Relaxed point defects in HfC2N4 (Pbcn)

Each is one defect in a periodic cell, named by the atoms that it adds and removes. Nearby atoms may have rearranged, and its site needn't be the most stable one. Unless it was free, the lattice is the bulk crystal's, which may come from another functional.

Rh in place of one Hf atom (C16Hf7N32Rh, atomic moments summing to 0.8 μB), loosely relaxed in r2SCAN:
56
Lattice="0 -8.2534 -5.9465 0 8.2534 -5.9465 9.2236 0 -5.9465" pbc="T T T"
N 8.135 -0.587 -15.38
Hf 9.215 -0.882 -13.485
N 7.724 -2.267 -12.982
N 6.022 1.751 -12.783
C 6.728 -2.838 -12.64
C 7.052 1.189 -12.546
N 5.691 -3.433 -12.278
N 8.121 0.609 -12.272
N 3.436 3.442 -11.526
N 1.091 -0.588 -11.382
C 2.364 2.809 -11.28
C 2.157 -1.166 -11.055
N 1.338 2.226 -11.1
N 3.18 -1.754 -10.842
Hf 4.644 -3.24 -10.385
Rh 0.001 0.889 -10.412
Hf 4.577 5.023 -10.435
N 6.044 6.503 -9.971
N 7.765 2.286 -9.884
N 6.098 -1.853 -9.809
C 7.068 7.089 -9.76
N 7.889 -6.027 -9.718
C 6.761 2.878 -9.612
C 6.863 -5.444 -9.536
C 7.103 -1.262 -9.534
N 5.791 -4.811 -9.288
N 5.714 3.491 -9.307
N 8.149 -0.653 -9.23
N 1.059 0.7 -8.606
N 3.508 -3.527 -8.547
N 3.536 4.819 -8.537
C 2.455 -2.911 -8.272
C 2.11 1.315 -8.34
C 2.498 5.413 -8.176
N 3.201 -6.502 -8.033
N 1.447 -2.308 -8.037
N 3.132 1.875 -8.05
N 1.502 5.982 -7.835
Hf 4.611 -5.087 -7.437
Hf 4.61 3.227 -7.428
N 7.778 -2.309 -6.83
N 6.092 1.876 -6.821
C 6.771 -2.913 -6.596
C 7.114 1.316 -6.53
N 5.718 -3.528 -6.32
N 8.164 0.7 -6.264
N 1.075 -0.655 -5.64
N 3.509 3.49 -5.562
C 2.121 -1.264 -5.337
C 2.462 2.877 -5.257
N 3.126 -1.855 -5.062
N 1.459 2.284 -4.985
Hf 0.006 0.872 -4.463
N 1.103 0.608 -2.594
C 2.172 1.189 -2.322
Hf 0.013 -0.882 -1.381

Rh in place of one Hf atom (C16Hf7N32Rh, charge +2, atomic moments summing to 2.3 μB), loosely relaxed in r2SCAN:
56
Lattice="0 -8.2534 -5.9465 0 8.2534 -5.9465 9.2236 0 -5.9465" pbc="T T T"
Rh 9.222 0.893 -16.357
N 8.144 -0.569 -15.363
Hf 9.211 -0.913 -13.464
N 7.725 -2.278 -12.971
N 6.049 1.784 -12.811
C 6.729 -2.852 -12.638
C 7.073 1.21 -12.574
N 5.693 -3.451 -12.286
N 8.139 0.621 -12.304
N 3.423 3.439 -11.503
N 1.085 -0.568 -11.399
C 2.36 2.811 -11.256
C 2.147 -1.149 -11.066
N 1.335 2.222 -11.066
N 3.168 -1.736 -10.855
Hf 4.615 -3.201 -10.403
Hf 9.222 0.885 -10.411
Hf 4.611 5.051 -10.411
N 6.058 6.519 -9.959
N 7.743 2.273 -9.898
N 6.112 -1.892 -9.803
N 7.89 -6.031 -9.749
C 7.081 7.105 -9.749
C 6.865 -5.441 -9.56
C 6.744 2.867 -9.623
C 7.11 -1.286 -9.536
N 5.803 -4.813 -9.312
N 5.697 3.48 -9.312
N 8.147 -0.66 -9.238
N 3.522 -3.529 -8.551
N 1.046 0.697 -8.648
N 3.53 4.803 -8.528
C 2.102 1.308 -8.367
C 2.471 -2.906 -8.278
C 2.493 5.402 -8.176
N 3.109 1.873 -8.053
N 3.171 -6.47 -8.006
N 1.469 -2.293 -8.045
N 1.498 5.977 -7.844
Hf 4.615 -5.083 -7.433
Hf 4.615 3.241 -7.436
N 7.758 -2.291 -6.821
N 6.116 1.872 -6.819
C 6.756 -2.904 -6.589
C 7.123 1.308 -6.506
N 5.706 -3.527 -6.316
N 8.179 0.696 -6.227
N 1.079 -0.662 -5.629
N 3.529 3.48 -5.558
C 2.116 -1.287 -5.332
C 2.481 2.867 -5.248
N 3.116 -1.891 -5.065
N 1.482 2.273 -4.973
N 1.083 0.617 -2.568
C 2.148 1.208 -2.297
Hf 0.012 -0.916 -1.401

Mn in place of one Hf atom (C16Hf7MnN32, charge +3, atomic moments summing to 3.6 μB), loosely relaxed in r2SCAN:
56
Lattice="0 -8.2534 -5.9465 0 8.2534 -5.9465 9.2236 0 -5.9465" pbc="T T T"
N 8.14 -0.523 -15.396
Hf 9.221 -0.89 -13.481
N 7.722 -2.253 -12.998
N 6.034 1.785 -12.786
C 6.734 -2.839 -12.664
C 7.056 1.203 -12.556
N 5.704 -3.451 -12.307
N 8.118 0.609 -12.292
N 3.411 3.43 -11.499
N 1.089 -0.532 -11.366
C 2.352 2.791 -11.248
C 2.154 -1.127 -11.06
N 1.341 2.18 -11.048
N 3.16 -1.744 -10.861
Hf 4.625 -3.21 -10.421
Mn 0.009 0.836 -10.416
Hf 4.593 5.038 -10.405
N 6.074 6.509 -9.956
N 7.743 2.263 -9.878
N 7.881 -6.076 -9.762
N 6.126 -1.905 -9.799
C 7.078 7.13 -9.756
C 6.874 -5.457 -9.562
C 6.747 2.866 -9.607
C 7.116 -1.286 -9.527
N 5.817 -4.816 -9.312
N 5.703 3.488 -9.3
N 8.144 -0.647 -9.225
N 1.021 0.693 -8.691
N 3.528 -3.532 -8.558
N 3.523 4.794 -8.508
C 2.071 1.314 -8.398
C 2.481 -2.9 -8.291
C 2.496 5.412 -8.154
N 1.483 -2.276 -8.069
N 3.08 1.88 -8.091
N 3.177 -6.466 -8.04
N 1.509 6.004 -7.823
Hf 4.61 -5.08 -7.419
Hf 4.618 3.197 -7.431
Hf 9.219 -0.889 -7.324
N 7.752 -2.277 -6.8
N 6.136 1.876 -6.782
C 6.752 -2.898 -6.576
C 7.148 1.316 -6.473
N 5.704 -3.527 -6.307
N 8.2 0.698 -6.18
N 1.078 -0.651 -5.645
N 3.523 3.484 -5.565
C 2.109 -1.285 -5.342
C 2.477 2.865 -5.26
N 3.102 -1.899 -5.069
N 1.48 2.263 -4.99
Hf -0.001 0.893 -4.472
N 1.1 0.598 -2.58
C 2.159 1.199 -2.319

Mn in place of one Hf atom (C16Hf7MnN32, charge +1, atomic moments summing to 3.6 μB), loosely relaxed in r2SCAN:
56
Lattice="0 -8.2534 -5.9465 0 8.2534 -5.9465 9.2236 0 -5.9465" pbc="T T T"
N 8.14 -0.55 -15.392
Hf 9.214 -0.882 -13.488
N 7.725 -2.261 -13
N 6.035 1.761 -12.793
C 6.734 -2.842 -12.658
C 7.062 1.195 -12.559
N 5.703 -3.448 -12.295
N 8.131 0.611 -12.286
N 3.423 3.428 -11.513
N 1.084 -0.552 -11.371
C 2.357 2.798 -11.244
C 2.15 -1.143 -11.058
N 1.334 2.214 -11.028
N 3.16 -1.753 -10.848
Hf 4.645 -3.243 -10.396
Mn 0.004 0.865 -10.41
Hf 4.574 5.012 -10.428
N 6.067 6.497 -9.967
N 7.756 2.281 -9.885
N 7.888 -6.043 -9.783
N 6.106 -1.859 -9.813
C 7.075 7.109 -9.758
C 6.867 -5.454 -9.568
C 6.756 2.875 -9.609
C 7.104 -1.258 -9.533
N 5.803 -4.822 -9.301
N 5.709 3.489 -9.299
N 8.141 -0.637 -9.224
N 1.035 0.692 -8.677
N 3.516 -3.526 -8.553
N 3.524 4.801 -8.523
C 2.089 1.302 -8.382
C 2.468 -2.901 -8.276
C 2.493 5.408 -8.161
N 3.103 1.858 -8.065
N 3.187 -6.493 -8.026
N 1.465 -2.287 -8.046
N 1.503 5.99 -7.819
Hf 4.61 -5.083 -7.428
Hf 4.613 3.214 -7.429
N 7.762 -2.287 -6.822
N 6.122 1.857 -6.805
C 6.759 -2.9 -6.591
C 7.137 1.303 -6.488
N 5.71 -3.524 -6.315
N 8.191 0.694 -6.194
N 1.086 -0.641 -5.645
N 3.513 3.485 -5.568
C 2.125 -1.26 -5.335
C 2.465 2.872 -5.259
N 3.124 -1.858 -5.054
N 1.464 2.28 -4.983
Hf 0.002 0.882 -4.465
N 1.093 0.606 -2.585
C 2.161 1.192 -2.313
Hf 0.011 -0.886 -1.378

Mn in place of one Hf atom (C16Hf7MnN32, charge -1, atomic moments summing to 3.8 μB), loosely relaxed in r2SCAN:
56
Lattice="0 -8.2534 -5.9465 0 8.2534 -5.9465 9.2236 0 -5.9465" pbc="T T T"
N 8.082 -0.647 -15.297
Hf 9.185 -0.87 -13.497
N 7.768 -2.305 -12.896
N 6.025 1.778 -12.792
C 6.766 -2.89 -12.605
C 7.052 1.214 -12.556
N 5.721 -3.496 -12.283
N 8.12 0.629 -12.276
N 1.153 -0.669 -11.48
N 3.497 3.473 -11.535
C 2.41 2.865 -11.274
C 2.212 -1.236 -11.177
N 1.387 2.3 -11.063
N 3.246 -1.797 -10.915
Hf 4.648 -3.245 -10.395
Mn 0.002 0.932 -10.401
Hf 4.571 5.017 -10.421
N 7.782 2.298 -9.875
N 5.991 6.466 -9.906
N 6.106 -1.838 -9.831
N 7.836 -5.93 -9.741
C 7.022 7.035 -9.652
C 6.769 2.873 -9.598
C 6.81 -5.374 -9.528
C 7.107 -1.248 -9.546
N 5.717 -4.776 -9.267
N 5.716 3.467 -9.288
N 8.148 -0.635 -9.233
N 1.037 0.71 -8.676
N 3.494 -3.502 -8.549
N 3.508 4.757 -8.533
C 2.101 1.291 -8.377
C 2.447 -2.879 -8.284
C 2.458 5.359 -8.217
N 1.44 -2.272 -8.055
N 3.13 1.82 -8.054
N 3.194 -6.479 -8.019
N 1.452 5.94 -7.933
Hf 4.607 -5.048 -7.433
Hf 4.613 3.191 -7.43
N 7.779 -2.272 -6.815
N 6.101 1.822 -6.816
C 6.773 -2.879 -6.584
C 7.13 1.292 -6.491
N 5.726 -3.502 -6.316
N 8.193 0.711 -6.19
N 1.077 -0.637 -5.64
N 3.513 3.46 -5.582
C 2.118 -1.249 -5.326
C 2.459 2.868 -5.272
N 3.12 -1.837 -5.04
N 1.445 2.295 -4.996
Hf 0.005 0.874 -4.464
N 1.101 0.625 -2.593
C 2.168 1.21 -2.311
Hf 0.043 -0.876 -1.37

Mn in place of one Hf atom (C16Hf7MnN32, charge -3, atomic moments summing to 4 μB), loosely relaxed in r2SCAN:
56
Lattice="0 -8.2534 -5.9465 0 8.2534 -5.9465 9.2236 0 -5.9465" pbc="T T T"
N 8.067 -0.668 -15.213
Hf 9.207 -0.869 -13.45
N 7.819 -2.342 -12.809
N 6.013 1.749 -12.801
C 6.786 -2.883 -12.539
C 7.036 1.188 -12.541
N 5.709 -3.443 -12.244
N 8.099 0.604 -12.247
N 1.153 -0.657 -11.537
N 3.536 3.484 -11.547
C 2.425 2.918 -11.29
C 2.207 -1.209 -11.208
N 3.242 -1.752 -10.903
Hf 4.629 -3.221 -10.389
Hf 9.222 0.876 -10.409
Mn 0 0.959 -10.408
Hf 4.601 5.023 -10.437
N 5.985 6.489 -9.918
N 6.049 -1.81 -9.783
N 7.794 2.292 -9.822
N 7.831 -5.871 -9.746
C 6.798 2.907 -9.559
C 7.017 7.032 -9.603
C 6.796 -5.335 -9.535
C 7.081 -1.249 -9.539
N 5.692 -4.759 -9.276
N 8.143 -0.662 -9.271
N 5.767 3.546 -9.273
N 3.459 -3.544 -8.551
N 3.522 4.812 -8.579
N 1.176 0.598 -8.5
C 2.408 -2.934 -8.272
C 2.197 1.237 -8.264
C 2.451 5.377 -8.274
N 3.214 -6.5 -8.033
N 1.395 -2.348 -8.022
N 3.208 1.87 -8.05
N 1.423 5.922 -7.994
Hf 4.621 -5.05 -7.436
Hf 4.613 3.234 -7.434
N 7.841 -2.361 -6.839
N 6.001 1.86 -6.82
C 6.824 -2.942 -6.594
C 7.012 1.228 -6.603
N 8.034 0.591 -6.364
N 5.769 -3.548 -6.321
N 1.088 -0.661 -5.589
N 3.452 3.553 -5.599
C 2.151 -1.252 -5.331
C 2.424 2.911 -5.308
N 1.384 -5.86 -5.133
N 3.182 -1.819 -5.097
N 1.432 2.293 -5.039
N 1.122 0.606 -2.611
C 2.187 1.192 -2.331
Hf 0.009 -0.877 -1.407

Mn in place of one Hf atom (C16Hf7MnN32, charge -2, atomic moments summing to 4.7 μB), loosely relaxed in r2SCAN:
56
Lattice="0 -8.2534 -5.9465 0 8.2534 -5.9465 9.2236 0 -5.9465" pbc="T T T"
N 8.071 -0.674 -15.223
Hf 9.203 -0.886 -13.458
N 7.783 -2.339 -12.821
N 6.017 1.754 -12.812
C 7.039 1.193 -12.554
C 6.761 -2.896 -12.548
N 8.101 0.611 -12.256
N 5.694 -3.471 -12.246
N 3.547 3.5 -11.551
N 1.159 -0.652 -11.537
C 2.438 2.935 -11.278
C 2.209 -1.21 -11.208
N 1.403 2.409 -11.054
N 3.241 -1.758 -10.902
Hf 4.625 -3.21 -10.379
Hf 9.219 0.875 -10.41
Mn 0.004 0.981 -10.408
Hf 4.601 5.033 -10.44
N 7.794 2.309 -9.856
N 5.984 6.488 -9.916
N 7.806 -5.874 -9.763
N 6.074 -1.813 -9.814
C 7.095 -1.244 -9.559
C 6.786 2.9 -9.585
C 7.019 7.029 -9.607
C 6.78 -5.328 -9.544
N 5.68 -4.746 -9.273
N 8.153 -0.653 -9.273
N 5.745 3.512 -9.289
N 3.527 4.783 -8.574
N 3.468 -3.52 -8.539
N 1.143 0.614 -8.483
C 2.407 -2.93 -8.258
C 2.466 5.365 -8.265
C 2.177 1.227 -8.232
N 3.211 -6.498 -8.018
N 1.384 -2.362 -8.009
N 3.198 1.837 -8.006
N 1.449 5.928 -7.983
Hf 4.618 -5.042 -7.434
Hf 4.611 3.198 -7.437
N 6.017 1.83 -6.86
N 7.85 -2.362 -6.847
C 6.827 -2.932 -6.604
C 7.041 1.223 -6.636
N 8.077 0.614 -6.388
N 5.765 -3.523 -6.329
N 1.078 -0.648 -5.592
N 3.476 3.521 -5.581
C 2.134 -1.244 -5.311
C 2.435 2.909 -5.284
N 3.153 -1.82 -5.061
N 1.428 2.316 -5.013
N 1.12 0.615 -2.611
C 2.185 1.196 -2.32
Hf 0.021 -0.887 -1.403

Mn in place of one Hf atom (C16Hf7MnN32, atomic moments summing to 2.9 μB), loosely relaxed in r2SCAN:
56
Lattice="0 -8.2534 -5.9465 0 8.2534 -5.9465 9.2236 0 -5.9465" pbc="T T T"
N 8.147 -0.561 -15.397
N 7.726 -2.272 -13.001
N 6.036 1.759 -12.805
C 6.736 -2.852 -12.66
C 7.065 1.2 -12.57
N 5.704 -3.458 -12.296
N 8.135 0.62 -12.293
N 3.446 3.421 -11.53
N 1.089 -0.562 -11.386
C 2.372 2.798 -11.258
C 2.157 -1.149 -11.07
N 1.338 2.238 -11.041
N 3.168 -1.755 -10.856
Hf 4.564 5.007 -10.453
Hf 4.66 -3.255 -10.38
Mn 0.005 0.882 -10.421
N 6.068 6.498 -9.981
N 7.768 2.294 -9.897
N 7.9 -6.015 -9.796
N 6.097 -1.839 -9.839
C 7.079 7.104 -9.767
C 6.866 -5.454 -9.579
C 7.1 -1.25 -9.553
C 6.765 2.883 -9.62
N 5.793 -4.831 -9.308
N 5.718 3.493 -9.307
N 8.142 -0.639 -9.239
N 1.041 0.701 -8.693
N 3.517 -3.518 -8.558
N 3.531 4.795 -8.539
C 2.097 1.305 -8.399
C 2.467 -2.898 -8.283
C 2.499 5.4 -8.177
N 1.461 -2.289 -8.052
N 3.115 1.854 -8.079
N 3.201 -6.495 -8.035
N 1.508 5.98 -7.836
Hf 0.002 -0.875 -7.555
Hf 4.609 -5.084 -7.452
Hf 4.614 3.207 -7.444
N 7.773 -2.292 -6.841
N 6.118 1.854 -6.815
C 6.768 -2.902 -6.609
C 7.136 1.305 -6.496
N 5.718 -3.523 -6.333
N 8.191 0.701 -6.202
N 1.09 -0.64 -5.655
N 3.518 3.493 -5.587
C 2.133 -1.251 -5.342
C 2.47 2.883 -5.275
N 3.136 -1.839 -5.056
N 1.467 2.294 -4.998
Hf 0.015 0.878 -4.471
N 1.1 0.62 -2.598
C 2.171 1.199 -2.322
Hf 0.023 -0.869 -1.39
